Relaxed structures: F-43m CdTe(110) on P42/mnm SnO2(100)

3 cells of CdTe(110) on 6 of SnO2(100), with [1-12] along [01-2]; the film is strained by +3.0% and −1.8% in the plane and −0.8% along its normal. The learned potential PET-MAD placed the film on the substrate, for up to three pairs of terminations. DFT then relaxed up to 6 Å on each side of the interface, with the rest of the substrate held and the rest of the film rigid, and the same atoms of each slab alone.

The interface (30 Cd, 96 O, 48 Sn and 30 Te atoms), relaxed in r2SCAN+rVV10:
204
Lattice="6.4097 4.7519 0 -6.4097 9.5039 0 0 0 56" pbc="T T F"
O -0.001 1.725 7.383
O -3.206 6.477 7.383
O -0.001 6.477 7.383
O 3.204 6.477 7.383
O -3.206 11.229 7.383
O -0.001 11.229 7.383
Sn 1.601 2.321 8.417
Sn -1.603 7.073 8.417
Sn 1.601 7.073 8.417
Sn 4.806 7.073 8.417
Sn -1.603 11.825 8.417
Sn 1.601 11.825 8.417
O 0 3.425 9.276
O 3.205 3.425 9.276
O -3.205 8.177 9.276
O 0 8.177 9.276
O 3.205 8.177 9.276
O 0 12.929 9.276
O -1.604 5.725 9.934
O 1.601 5.725 9.934
O 4.806 5.725 9.934
O -4.809 10.477 9.934
O -1.604 10.477 9.934
O 1.601 10.477 9.934
Sn -0.001 0.005 10.819
Sn -3.206 4.757 10.819
Sn -0.001 4.757 10.819
Sn 3.203 4.757 10.819
Sn -3.206 9.509 10.819
Sn -0.001 9.509 10.819
O -1.604 3.822 11.726
O 1.601 3.822 11.726
O 4.806 3.822 11.726
O -4.809 8.574 11.726
O -1.604 8.574 11.726
O 1.601 8.574 11.726
O 0 1.451 12.278
O -3.205 6.203 12.278
O 0 6.203 12.278
O 3.205 6.203 12.278
O -3.205 10.955 12.278
O 0 10.955 12.278
Sn -1.602 2.376 13.191
Sn 1.602 2.376 13.191
Sn -4.807 7.128 13.191
Sn -1.602 7.128 13.191
Sn 1.602 7.128 13.191
Sn -1.602 11.88 13.191
O 0 3.3 14.114
O 3.205 3.3 14.114
O -3.205 8.052 14.114
O 0 8.052 14.114
O 3.205 8.052 14.114
O 0 12.803 14.114
O -1.602 5.676 14.643
O 1.602 5.676 14.643
O 4.807 5.676 14.643
O -4.807 10.427 14.643
O -1.602 10.427 14.643
O 1.602 10.427 14.643
Sn 0 0 15.567
Sn -3.205 4.752 15.567
Sn 0 4.752 15.567
Sn 3.205 4.752 15.567
Sn -3.205 9.504 15.567
Sn 0 9.504 15.567
O -1.602 3.828 16.49
O 1.602 3.828 16.49
O 4.807 3.828 16.49
O -4.807 8.58 16.49
O -1.602 8.58 16.49
O 1.602 8.58 16.49
O 0 1.452 17.019
O -3.205 6.204 17.019
O 0 6.204 17.019
O 3.205 6.204 17.019
O -3.205 10.956 17.019
O 0 10.956 17.019
Sn -1.602 2.376 17.943
Sn 1.602 2.376 17.943
Sn -4.807 7.128 17.943
Sn -1.602 7.128 17.943
Sn 1.602 7.128 17.943
Sn -1.602 11.88 17.943
O 0 3.3 18.866
O 3.205 3.3 18.866
O -3.205 8.052 18.866
O 0 8.052 18.866
O 3.205 8.052 18.866
O 0 12.803 18.866
O -1.602 5.676 19.395
O 1.602 5.676 19.395
O 4.807 5.676 19.395
O -4.807 10.427 19.395
O -1.602 10.427 19.395
O 1.602 10.427 19.395
Sn 0 0 20.318
Sn -3.205 4.752 20.318
Sn 0 4.752 20.318
Sn 3.205 4.752 20.318
Sn -3.205 9.504 20.318
Sn 0 9.504 20.318
O -1.606 3.832 21.237
O 1.597 3.844 21.229
O 4.817 3.828 21.223
O -4.799 8.584 21.249
O -1.606 8.578 21.274
O 1.597 8.564 21.25
O -3.199 10.967 21.744
O -0.023 1.45 21.782
O -3.198 6.176 21.839
O -0.009 6.178 21.813
O 3.198 6.169 21.816
O 0.03 10.947 21.783
Sn -1.589 11.872 22.641
Sn 1.589 2.417 22.659
Sn -1.591 7.105 22.734
Sn 1.598 7.092 22.728
Sn 4.791 7.149 22.704
Sn -4.794 7.154 22.695
O 3.242 3.326 23.537
O -0.031 3.331 23.627
O -0.004 8.072 23.632
O 3.174 8.123 23.574
O 0.007 12.828 23.611
O -3.182 8.045 23.706
O -4.759 10.458 24.033
O -1.548 10.534 24.197
O 1.558 5.745 24.3
O -1.566 5.77 24.348
O 4.757 5.793 24.276
O 1.585 10.575 24.271
Sn 0.021 0.061 24.97
Sn -3.208 4.769 25.046
Sn -3.162 9.573 25.044
Sn 3.133 4.619 25.073
Sn 0.046 9.458 25.077
Sn -0.012 4.579 25.283
O 1.638 3.597 25.924
O -1.8 3.812 26.138
O 1.65 8.718 26.096
O 4.871 3.989 26.153
O -1.549 9.031 26.235
O -4.794 9.286 26.221
Cd 3.121 7.393 27.472
Te 0.595 5.987 27.809
Te -3.827 6.7 27.829
Te 4.789 4.643 28.201
Cd -1.381 7.927 28.178
Cd -5.193 9.088 28.389
Cd 0.195 4.198 29.967
Te 1.689 1.738 30.122
Te 3.932 7.999 30.126
Cd -2.044 12.026 30.078
Te -0.506 9.677 30.167
Cd 2.279 10.233 30.289
Te 4.87 4.09 32.401
Te 0.597 5.674 32.401
Cd 3.305 6.46 32.401
Te -3.676 7.258 32.401
Cd -0.968 8.044 32.401
Cd -5.241 9.628 32.401
Te 1.666 1.714 34.691
Cd 0.1 4.084 34.691
Te 3.802 8.05 34.691
Te -0.471 9.634 34.691
Cd 2.237 10.42 34.691
Cd -2.036 12.004 34.691
Te 4.87 4.09 36.981
Te 0.597 5.674 36.981
Cd 3.305 6.46 36.981
Te -3.676 7.258 36.981
Cd -0.968 8.044 36.981
Cd -5.241 9.628 36.981
Te 1.666 1.714 39.27
Cd 0.1 4.084 39.27
Te 3.802 8.05 39.27
Te -0.471 9.634 39.27
Cd 2.237 10.42 39.27
Cd -2.036 12.004 39.27
Te 4.87 4.09 41.56
Te 0.597 5.674 41.56
Cd 3.305 6.46 41.56
Te -3.676 7.258 41.56
Cd -0.968 8.044 41.56
Cd -5.241 9.628 41.56
Te 1.666 1.714 43.85
Cd 0.1 4.084 43.85
Te 3.802 8.05 43.85
Te -0.471 9.634 43.85
Cd 2.237 10.42 43.85
Cd -2.036 12.004 43.85
Te 4.885 4.138 46.097
Te 0.612 5.721 46.097
Te -3.661 7.305 46.097
Cd 3.321 6.52 46.22
Cd -0.952 8.104 46.22
Cd -5.225 9.688 46.22
Cd -0.032 3.629 47.797
Cd 2.105 9.965 47.797
Cd -2.168 11.549 47.797
Te 1.635 1.579 48.611
Te 3.771 7.915 48.611
Te -0.502 9.499 48.611

The strained slab of F-43m CdTe(110) alone (30 Cd and 30 Te atoms), relaxed in r2SCAN+rVV10:
60
Lattice="6.4097 4.7519 0 -6.4097 9.5039 0 0 0 34.56" pbc="T T F"
Te 4.862 3.993 6.793
Te 0.588 5.576 6.796
Te -3.687 7.159 6.794
Cd 3.196 6.045 7.607
Cd -1.078 7.627 7.61
Cd -5.35 9.213 7.607
Cd 0.141 4.186 9.188
Cd 2.277 10.522 9.187
Cd -1.995 12.107 9.187
Te 1.702 1.803 9.31
Te 3.838 8.138 9.31
Te -0.435 9.722 9.31
Te 4.895 4.133 11.556
Te 0.622 5.717 11.556
Cd 3.33 6.503 11.556
Te -3.651 7.301 11.556
Cd -0.943 8.087 11.556
Cd -5.216 9.671 11.556
Te 1.691 1.757 13.846
Cd 0.125 4.127 13.846
Te 3.827 8.093 13.846
Te -0.446 9.677 13.846
Cd 2.262 10.463 13.846
Cd -2.011 12.047 13.846
Te 4.895 4.133 16.136
Te 0.622 5.717 16.136
Cd 3.33 6.503 16.136
Te -3.651 7.301 16.136
Cd -0.943 8.087 16.136
Cd -5.216 9.671 16.136
Te 1.691 1.757 18.426
Cd 0.125 4.127 18.426
Te 3.827 8.093 18.426
Te -0.446 9.677 18.426
Cd 2.262 10.463 18.426
Cd -2.011 12.047 18.426
Te 4.895 4.133 20.716
Te 0.622 5.717 20.716
Cd 3.33 6.503 20.715
Te -3.651 7.301 20.716
Cd -0.943 8.087 20.715
Cd -5.216 9.671 20.715
Te 1.691 1.757 23.006
Cd 0.125 4.127 23.006
Te 3.827 8.093 23.006
Te -0.446 9.677 23.006
Cd 2.262 10.463 23.006
Cd -2.011 12.047 23.006
Te 4.91 4.181 25.252
Te 0.637 5.765 25.252
Te -3.636 7.349 25.252
Cd 3.346 6.563 25.375
Cd -0.927 8.147 25.375
Cd -5.2 9.731 25.375
Cd -0.006 3.672 26.952
Cd 2.13 10.008 26.952
Cd -2.143 11.592 26.952
Te 1.66 1.622 27.767
Te 3.797 7.958 27.767
Te -0.477 9.542 27.767
